Relaxed structures from a DFT study of gaseous RhCp(NMe3); name: (cyclopentadienyl)(trimethylamine)rhodium

They can include metastable forms and fragments. An ion may have rearranged or come apart. Learned potentials proposed many of the starting structures.

The neutral form of RhCp(NMe3) (8 C, 14 H, 1 N and 1 Rh atoms, triplet), relaxed in ωB97X-D3(BJ):
24
pbc="F F F"
Rh -0.879 0.207 0.249
C -2.389 0.395 1.861
C -1.962 -0.971 1.842
C -0.585 -1.01 2.216
C -0.156 0.327 2.464
C -1.266 1.197 2.246
H -3.404 0.753 1.688
H -2.59 -1.835 1.625
H 0.024 -1.909 2.317
H 0.84 0.632 2.786
H -1.27 2.277 2.388
C 0.854 1.341 -1.954
N 0.678 0.037 -1.296
C 0.261 -0.967 -2.287
C 1.941 -0.379 -0.669
H -0.097 1.658 -2.404
H 1.627 1.287 -2.747
H 1.155 2.088 -1.208
H 1.019 -1.076 -3.088
H 0.122 -1.936 -1.788
H -0.694 -0.666 -2.739
H 2.235 0.367 0.081
H 1.792 -1.34 -0.16
H 2.746 -0.48 -1.424

The cation of RhCp(NMe3) (8 C, 14 H, 1 N and 1 Rh atoms, charge +1, doublet), relaxed in ωB97X-D3(BJ):
24
pbc="F F F"
Rh -0.954 0.117 -0.03
C -2.017 0.285 1.928
C -0.662 0.697 2.006
C -0.494 1.86 1.136
C -1.743 2.136 0.532
C -2.651 1.106 0.943
H -2.471 -0.553 2.458
H 0.103 0.274 2.657
H 0.42 2.444 1.026
H -1.957 2.935 -0.178
H -3.686 1.009 0.612
C 0.791 -0.431 -2.228
N 0.83 -0.711 -0.774
C 0.749 -2.171 -0.541
C 2.074 -0.172 -0.186
H -0.164 -0.784 -2.649
H 1.609 -0.954 -2.751
H 0.887 0.65 -2.398
H 0.787 -2.373 0.537
H 1.585 -2.691 -1.039
H -0.196 -2.562 -0.949
H 2.955 -0.655 -0.644
H 2.124 0.91 -0.363
H 2.08 -0.365 0.894

The anion of RhCp(NMe3) (8 C, 14 H, 1 N and 1 Rh atoms, charge -1, doublet), relaxed in ωB97X-D3(BJ):
24
pbc="F F F"
Rh -0.857 0.005 0.09
C -2.06 0.696 1.833
C -2.065 -0.741 1.812
C -0.932 -1.187 2.572
C -0.257 -0.047 3.068
C -0.924 1.112 2.605
H -2.872 1.347 1.5
H -2.88 -1.377 1.458
H -0.66 -2.231 2.753
H 0.673 -0.059 3.646
H -0.645 2.148 2.818
C 0.542 1.235 -2.309
N 0.654 0.022 -1.497
C 0.52 -1.156 -2.356
C 1.955 -0.003 -0.821
H -0.448 1.265 -2.782
H 1.334 1.264 -3.096
H 0.636 2.116 -1.661
H 1.312 -1.168 -3.143
H 0.598 -2.063 -1.743
H -0.47 -1.149 -2.83
H 2.035 0.87 -0.161
H 2.019 -0.904 -0.196
H 2.791 0.004 -1.56

The neutral form of Rh(NMe3) (3 C, 9 H, 1 N and 1 Rh atoms, doublet), relaxed in ωB97X-D3(BJ):
14
pbc="F F F"
Rh 1.171 0.143 2.201
C -0.986 0.938 0.299
N 0.165 0.019 0.312
C -0.311 -1.356 0.087
C 1.092 0.393 -0.771
H -1.513 0.892 -0.677
H -0.638 1.964 0.475
H -1.684 0.664 1.101
H -1.003 -1.641 0.89
H 0.543 -2.046 0.102
H -0.83 -1.436 -0.891
H 1.953 -0.288 -0.766
H 1.454 1.416 -0.606
H 0.585 0.337 -1.756

The cation of Rh(NMe3) (3 C, 9 H, 1 N and 1 Rh atoms, charge +1, triplet), relaxed in ωB97X-D3(BJ):
14
pbc="F F F"
Rh 1.13 0.09 2.173
C -0.969 0.974 0.307
N 0.162 0.015 0.306
C -0.348 -1.36 0.085
C 1.124 0.372 -0.764
H -1.5 0.939 -0.659
H -0.59 1.993 0.467
H -1.674 0.713 1.108
H -1.055 -1.626 0.884
H 0.491 -2.07 0.085
H -0.868 -1.424 -0.885
H 1.964 -0.338 -0.758
H 1.503 1.39 -0.597
H 0.631 0.332 -1.75

The anion of Rh(NMe3) (3 C, 9 H, 1 N and 1 Rh atoms, charge -1, triplet), relaxed in ωB97X-D3(BJ):
14
pbc="F F F"
Rh 1.251 0.155 2.335
C -0.999 0.936 0.281
N 0.128 0.016 0.239
C -0.318 -1.359 0.071
C 1.079 0.393 -0.796
H -1.576 0.929 -0.672
H -0.629 1.954 0.477
H -1.663 0.66 1.113
H -0.986 -1.628 0.902
H 0.552 -2.03 0.113
H -0.852 -1.505 -0.896
H 1.947 -0.282 -0.754
H 1.442 1.413 -0.601
H 0.624 0.349 -1.812
